Relaxed point defects in NaLiO (Pnma)

Each is one defect in a periodic cell, named by the atoms that it adds and removes. Nearby atoms may have rearranged, and its site needn't be the most stable one. Unless it was free, the lattice is the bulk crystal's, which may come from another functional.

One O vacancy (Li32Na32O31), relaxed in r2SCAN:
95
Lattice="5.7016 -6.6811 6.1391 0 -13.3622 12.2781 0 -13.3622 0" pbc="T T T"
Na 0.047 -12.527 1.036
Na 0.076 -9.18 1.093
Na 0.1 -5.846 1.139
Na 0.076 -2.512 1.093
O 1.183 -14.204 2.395
O 1.183 -10.85 2.395
O 1.196 -7.518 2.465
O 1.196 -4.174 2.465
Li 0.719 -12.527 3.336
Li 0.784 -15.864 3.47
Li 0.784 -9.19 3.47
Li 0.794 -5.846 3.512
Na 2.78 -17.532 4.174
Na 2.772 -14.222 4.162
Na 2.772 -10.833 4.162
Na 2.78 -7.522 4.174
O 1.653 -19.208 5.518
O 1.66 -15.89 5.537
O 1.66 -9.164 5.537
Li 3.641 -19.208 5.7
Li 3.654 -15.874 5.719
Li 3.772 -12.527 5.735
Li 3.654 -9.18 5.719
Li 2.057 -17.54 6.545
Li 2.057 -7.514 6.545
O 4.048 -17.538 6.737
Li 2.079 -14.309 6.656
Li 2.079 -10.745 6.656
O 4.048 -7.516 6.737
O 4.065 -14.207 6.77
O 4.065 -10.847 6.77
Na 0.069 -19.208 7.24
Na 0.058 -15.875 7.246
Na 0.058 -9.18 7.246
Na 0.05 -12.527 7.299
Na 2.906 -19.208 8.076
Na 2.939 -15.916 8.133
Na 2.932 -12.527 8.12
Na 2.939 -9.138 8.133
O 1.2 -20.873 8.595
O 1.2 -17.543 8.595
O 1.211 -14.225 8.614
O 1.211 -10.829 8.614
Li 4.895 -20.879 8.753
Li 4.895 -17.538 8.753
Li 4.907 -14.2 8.793
Li 4.907 -10.854 8.793
Li 0.805 -22.541 9.626
Li 0.801 -19.208 9.624
Li 0.805 -15.876 9.626
Li 0.813 -12.527 9.648
O 4.505 -22.545 9.823
O 4.475 -19.208 9.759
O 4.505 -15.871 9.823
O 4.51 -12.527 9.831
Na 2.788 -24.213 10.322
Na 2.781 -20.857 10.322
Na 2.781 -17.56 10.322
Na 2.788 -14.204 10.322
Na 5.63 -24.214 11.173
Na 5.585 -20.901 11.159
Na 5.585 -17.516 11.159
Na 5.63 -14.202 11.173
O 1.653 -25.889 11.641
O 1.653 -22.543 11.658
O 1.655 -19.208 11.679
O 1.653 -15.874 11.658
Li 3.641 -25.889 11.863
Li 3.627 -22.552 11.871
Li 3.647 -19.208 11.902
Li 3.627 -15.864 11.871
Li 2.046 -24.226 12.704
Li 2.056 -20.879 12.704
Li 2.056 -17.537 12.704
Li 2.046 -14.191 12.704
O 4.046 -24.222 12.896
O 4.026 -20.888 12.911
O 4.026 -17.528 12.911
O 4.046 -14.195 12.896
Na 2.92 -22.551 14.239
Na 2.92 -15.865 14.239
Na 2.93 -25.889 14.259
Na 2.916 -19.208 14.26
Li 4.917 -27.556 14.94
Li 4.917 -24.222 14.94
Li 4.909 -20.892 14.936
Li 4.909 -17.524 14.936
O 4.505 -29.225 15.962
O 4.53 -25.889 15.982
O 4.505 -22.553 15.962
O 4.515 -19.208 15.958
Na 5.639 -30.887 17.297
Na 5.647 -27.568 17.311
Na 5.647 -24.211 17.311
Na 5.639 -20.891 17.297
